Relaxed surfaces of GeFeCo2 (Fm-3m)

Miller indices refer to the conventional cell with roughly a = 5.7 Å. A slab's termination, or an adsorbate's site, needn't be the most stable one. Unless it was free, the lattice is the bulk crystal's, which may come from another functional.

A (110) slab (12 Co, 6 Fe and 6 Ge atoms, net moment 35.2 μB), relaxed in r2SCAN:
24
Lattice="4.0327 0 0 0 5.7032 0 0 0 24.2219" pbc="T T F"
Ge 0 0 6.955
Fe 0 2.852 7.119
Co 2.016 1.403 7.159
Co 2.016 4.301 7.159
Fe 2.016 0 9.096
Co 0 1.422 9.097
Ge 2.016 2.852 9.083
Co 0 4.282 9.097
Ge 0 0 11.1
Co 2.016 1.432 11.119
Fe 0 2.852 11.096
Co 2.016 4.271 11.119
Fe 2.016 0 13.126
Co 0 1.419 13.103
Ge 2.016 2.852 13.122
Co 0 4.284 13.103
Ge 0 0 15.139
Co 2.016 1.43 15.125
Fe 0 2.852 15.126
Co 2.016 4.273 15.125
Fe 2.016 0 17.103
Co 0 1.449 17.063
Co 0 4.254 17.063
Ge 2.016 2.852 17.266

A (331) slab (32 Co, 16 Fe and 16 Ge atoms, net moment 94.4 μB), relaxed in r2SCAN:
64
Lattice="8.0655 0 0 2.0164 8.7892 0 0 0 24.6072" pbc="T T F"
Fe 4.037 2.672 7.275
Co 2.052 1.235 7.566
Co 6.016 1.221 7.579
Ge 6.053 8.649 7.623
Ge 2.016 8.695 7.676
Co 4.032 7.438 8.154
Co 8.068 7.428 8.162
Fe 2.039 6.027 8.409
Fe 6.027 6.018 8.423
Co 4.038 4.61 8.748
Ge 1.966 3.318 8.844
Ge 6.107 3.305 8.848
Co 8.068 4.708 8.807
Co 8.072 1.859 9.301
Co 4.03 1.828 9.4
Fe 2.011 0.467 9.757
Fe 6.056 0.472 9.762
Co 2.019 7.862 10.049
Co 6.05 7.87 10.051
Ge 4.037 6.481 10.341
Ge 8.063 6.504 10.362
Co 2.017 5.089 10.662
Co 6.049 5.083 10.679
Fe 4.035 3.685 10.993
Fe 8.064 3.679 10.972
Co 2.022 2.339 11.298
Co 6.044 2.347 11.305
Ge 8.064 0.955 11.618
Ge 4.034 0.926 11.679
Co 4.027 8.322 12.009
Co 8.072 8.334 12.014
Fe 2.017 6.937 12.305
Fe 6.048 6.94 12.302
Co 8.059 5.544 12.593
Co 4.039 5.555 12.598
Ge 2.015 4.162 12.928
Ge 6.05 4.134 12.989
Co 4.027 2.75 13.31
Co 8.07 2.742 13.302
Fe 2.014 1.403 13.614
Fe 6.051 1.409 13.635
Co 4.033 0 13.945
Co 8.065 0.005 13.929
Ge 8.068 7.374 14.245
Ge 4.029 7.397 14.266
Co 2.016 6.007 14.556
Co 6.047 6.016 14.558
Fe 4.038 4.621 14.85
Fe 8.059 4.616 14.845
Co 2.019 3.26 15.207
Co 6.043 3.23 15.306
Co 6.047 0.38 15.8
Ge 4.083 1.771 15.763
Ge 8.008 1.783 15.759
Co 2.011 0.478 15.859
Fe 2.038 7.86 16.184
Fe 6.027 7.851 16.198
Co 8.063 6.45 16.445
Co 4.034 6.44 16.453
Ge 6.049 5.183 16.931
Co 3.997 3.853 17.041
Co 8.099 3.867 17.028
Ge 2.013 5.229 16.984
Fe 2.012 2.416 17.332

A (211) slab (18 Co, 9 Fe and 9 Ge atoms, net moment 54.4 μB), relaxed in r2SCAN:
36
Lattice="4.0327 0 0 0 9.8782 0 0 0 23.4532" pbc="T T F"
Ge 2.016 3.377 7.078
Co 2.016 0.972 7.235
Co 2.016 5.782 7.194
Fe 2.016 8.273 7.189
Ge 0 9.826 8.04
Co 0 2.415 8.239
Fe 0 4.894 8.189
Co 0 7.367 8.201
Fe 2.016 1.661 9.445
Co 2.016 4.107 9.443
Ge 2.016 6.561 9.422
Co 2.016 9.058 9.392
Ge 0 3.272 10.547
Fe 0 8.236 10.545
Co 0 0.798 10.554
Co 0 5.748 10.568
Ge 2.016 0 11.727
Fe 2.016 4.939 11.727
Co 2.016 7.406 11.703
Co 2.016 2.472 11.75
Fe 0 1.642 12.908
Co 0 4.13 12.885
Ge 0 6.606 12.906
Co 0 9.08 12.899
Ge 2.016 3.317 14.032
Co 2.016 5.771 14.01
Fe 2.016 8.217 14.008
Co 2.016 0.82 14.061
Co 0 7.463 15.215
Co 0 2.511 15.252
Fe 0 4.984 15.264
Ge 0 0.052 15.413
Co 2.016 8.906 16.219
Fe 2.016 1.605 16.264
Co 2.016 4.097 16.259
Ge 2.016 6.501 16.375

A (210) slab (36 Co, 18 Fe and 18 Ge atoms, net moment 106.9 μB), relaxed in r2SCAN:
72
Lattice="5.7032 0 0 0 12.7527 0 0 0 25.6174" pbc="T T F"
Ge 0 12.664 7.124
Fe 2.852 12.691 7.204
Co 1.43 10.841 7.83
Co 4.273 10.841 7.83
Co 1.483 4.47 7.856
Co 4.22 4.47 7.856
Ge 0 8.857 8.243
Ge 2.852 2.539 8.255
Fe 0 2.585 8.338
Fe 2.852 8.935 8.41
Co 1.433 0.637 9
Co 4.27 0.637 9
Co 1.448 6.996 9.014
Co 4.255 6.996 9.014
Ge 0 5.118 9.606
Fe 2.852 5.124 9.622
Fe 0 11.468 9.656
Ge 2.852 11.47 9.682
Co 1.422 3.153 10.261
Co 4.281 3.153 10.261
Co 1.419 9.548 10.279
Co 4.284 9.548 10.279
Ge 0 1.26 10.909
Fe 2.852 1.282 10.894
Fe 0 7.641 10.862
Ge 2.852 7.624 10.891
Co 1.415 5.737 11.561
Co 4.288 5.737 11.561
Co 1.428 12.12 11.568
Co 4.275 12.12 11.568
Fe 0 3.822 12.144
Ge 2.852 3.825 12.149
Ge 0 10.193 12.174
Fe 2.852 10.193 12.179
Co 1.428 1.913 12.809
Co 4.275 1.913 12.809
Co 1.431 8.289 12.809
Co 4.272 8.289 12.809
Ge 0 6.385 13.443
Fe 2.852 6.386 13.439
Fe 0 0.004 13.474
Ge 2.852 0 13.468
Co 1.428 4.459 14.049
Co 4.275 4.459 14.049
Co 1.415 10.841 14.057
Co 4.288 10.841 14.057
Fe 2.852 2.543 14.724
Ge 0 2.565 14.708
Ge 2.852 8.954 14.727
Fe 0 8.937 14.755
Co 1.419 7.031 15.338
Co 4.284 7.031 15.338
Co 1.422 0.673 15.356
Co 4.281 0.673 15.356
Ge 2.852 5.109 15.935
Fe 0 5.11 15.962
Ge 0 11.461 16.011
Fe 2.852 11.454 15.995
Co 1.433 3.189 16.617
Co 4.27 3.189 16.617
Co 1.448 9.583 16.603
Co 4.255 9.583 16.603
Fe 2.852 7.643 17.207
Fe 0 1.241 17.279
Ge 2.852 1.287 17.362
Ge 0 7.721 17.374
Co 1.43 5.738 17.787
Co 4.273 5.738 17.787
Co 1.483 12.108 17.761
Co 4.22 12.108 17.761
Fe 2.852 3.888 18.413
Ge 0 3.914 18.494

A (111) slab (16 Co, 8 Fe and 8 Ge atoms, net moment 47.8 μB), relaxed in r2SCAN:
32
Lattice="4.0327 0 0 0 6.9849 0 0 0 27.3109" pbc="T T F"
Ge 0 6.938 7.205
Co 0 2.296 7.975
Co 2.016 5.822 7.972
Fe 2.016 1.148 8.693
Fe 0 4.667 8.715
Co 2.016 3.479 9.451
Co 0 0.004 9.645
Ge 0 2.338 10.363
Ge 2.016 5.806 10.357
Co 2.016 1.163 11.194
Co 0 4.653 11.188
Fe 0 0.003 12.041
Fe 2.016 3.487 11.98
Co 0 2.334 12.835
Co 2.016 5.816 12.822
Ge 2.016 1.167 13.657
Ge 0 4.654 13.654
Co 0 0.005 14.489
Co 2.016 3.487 14.475
Fe 0 2.333 15.331
Fe 2.016 5.818 15.27
Co 2.016 1.167 16.123
Co 0 4.658 16.117
Ge 2.016 3.483 16.947
Ge 0 0.015 16.954
Co 2.016 5.816 17.666
Co 0 2.342 17.86
Fe 2.016 1.154 18.596
Fe 0 4.672 18.618
Co 2.016 3.525 19.336
Co 0 6.984 19.339
Ge 2.016 5.868 20.106
